Relaxed structures: Pnma La2TiO5(001) on I-42d CuInS2(110)

2 cells of La2TiO5(001) on 2 of CuInS2(110), with [010] along [1-10]; the film is strained by +1.0% and −0.8% in the plane and +0.0% along its normal. The learned potential PET-MAD placed the film on the substrate, for up to three pairs of terminations. DFT then relaxed up to 6 Å on each side of the interface, with the rest of the substrate held and the rest of the film rigid, and the same atoms of each slab alone.

The strained slab of Pnma La2TiO5(001) alone (32 La, 80 O and 16 Ti atoms), relaxed in r2SCAN+rVV10:
128
Lattice="4.4591 6.3681 0 -9.0945 6.3681 0 0 0 38.4" pbc="T T F"
La -0.572 2.571 7.06
La 1.657 5.754 7.06
O -0.337 4.778 7.357
O 1.895 7.96 7.37
O 1.905 3.209 7.524
O 4.137 6.391 7.523
O 0.112 2.092 9.279
Ti 1.776 3.299 9.303
O 2.341 5.275 9.279
Ti 4.005 6.483 9.302
O -5.991 8.737 10.085
O -3.762 11.922 10.086
La -5.789 6.223 10.391
La -3.559 9.407 10.391
O -3.624 7.079 10.465
O -1.395 10.264 10.465
O 0.921 3.897 10.989
O 3.151 7.081 10.99
La -1.239 3.037 11.204
La 0.991 6.221 11.204
O -1.335 5.477 11.702
O 0.895 8.661 11.703
Ti -2.772 6.483 12.043
Ti -0.543 9.667 12.043
O -4.302 5.181 12.108
O -2.073 8.365 12.108
O -6.726 6.881 12.379
O -4.497 10.065 12.379
La -6.77 9.282 12.757
La -4.54 12.467 12.757
O -0.074 2.22 13.105
O 2.155 5.404 13.105
O -3.06 6.684 13.908
O -0.83 9.868 13.908
La -5.437 5.973 14.227
La -3.208 9.157 14.227
O -5.464 8.381 14.676
O -3.235 11.565 14.676
O 1.196 3.701 14.931
O 3.426 6.885 14.931
Ti -0.335 2.394 14.972
Ti 1.895 5.578 14.972
O -1.69 3.405 15.503
O 0.539 6.589 15.503
La -1.859 5.849 15.95
La 0.37 9.033 15.95
O -4.096 5.031 16.102
O -1.866 8.215 16.102
O 0.453 1.848 16.61
O 2.682 5.032 16.61
La -6.405 9.034 16.759
La -4.175 12.218 16.759
O -6.237 6.59 17.206
O -4.008 9.774 17.206
Ti -4.886 5.576 17.741
Ti -2.656 8.76 17.741
O -3.354 6.887 17.785
O -1.124 10.071 17.785
O -0.924 5.196 18.034
O 1.305 8.38 18.034
La -0.892 2.791 18.482
La 1.338 5.975 18.482
O 1.485 3.501 18.8
O 3.715 6.685 18.8
O -4.617 5.395 19.597
O -2.388 8.579 19.597
La -2.239 6.101 19.911
La -0.01 9.286 19.911
O -2.207 3.703 20.361
O 0.022 6.887 20.361
O 0.221 2.01 20.611
O 2.45 5.194 20.611
Ti 1.751 3.307 20.654
Ti 3.98 6.491 20.654
O -5.98 8.67 21.171
O -3.751 11.854 21.171
La -5.815 6.223 21.641
La -3.585 9.407 21.641
O -3.578 7.042 21.791
O -1.349 10.226 21.791
O 0.973 3.857 22.298
O 3.203 7.041 22.298
La -1.267 3.04 22.444
La 0.963 6.224 22.444
O -1.435 5.484 22.905
O 0.794 8.668 22.905
Ti -2.794 6.491 23.431
Ti -0.564 9.675 23.431
O -4.324 5.191 23.472
O -2.094 8.375 23.472
O -6.749 6.89 23.728
O -4.519 10.074 23.728
La -6.787 9.286 24.177
La -4.557 12.47 24.177
O -0.068 2.21 24.493
O 2.161 5.394 24.493
O -3.042 6.667 25.296
O -0.813 9.851 25.296
La -5.448 5.977 25.642
La -3.219 9.161 25.642
O -5.501 8.388 26.025
O -3.272 11.572 26.025
O 1.197 3.696 26.286
O 3.426 6.88 26.286
Ti -0.342 2.409 26.358
Ti 1.888 5.593 26.358
O -1.774 3.409 26.67
O 0.455 6.593 26.67
La -1.88 5.851 27.216
La 0.35 9.035 27.216
O -4.031 4.986 27.39
O -1.802 8.17 27.39
O 0.511 1.805 27.928
O 2.74 4.989 27.928
La -6.421 9.033 28.026
La -4.191 12.217 28.026
O -6.214 6.515 28.237
O -3.985 9.699 28.237
Ti -4.914 5.604 29.072
O -3.245 6.809 29.118
Ti -2.685 8.788 29.072
O -1.016 9.993 29.118
O -5.134 5.758 30.831
O -2.904 8.943 30.831
O -2.902 4.19 31.078
O -0.673 7.374 31.078
La -2.655 6.397 31.377
La -0.425 9.581 31.377
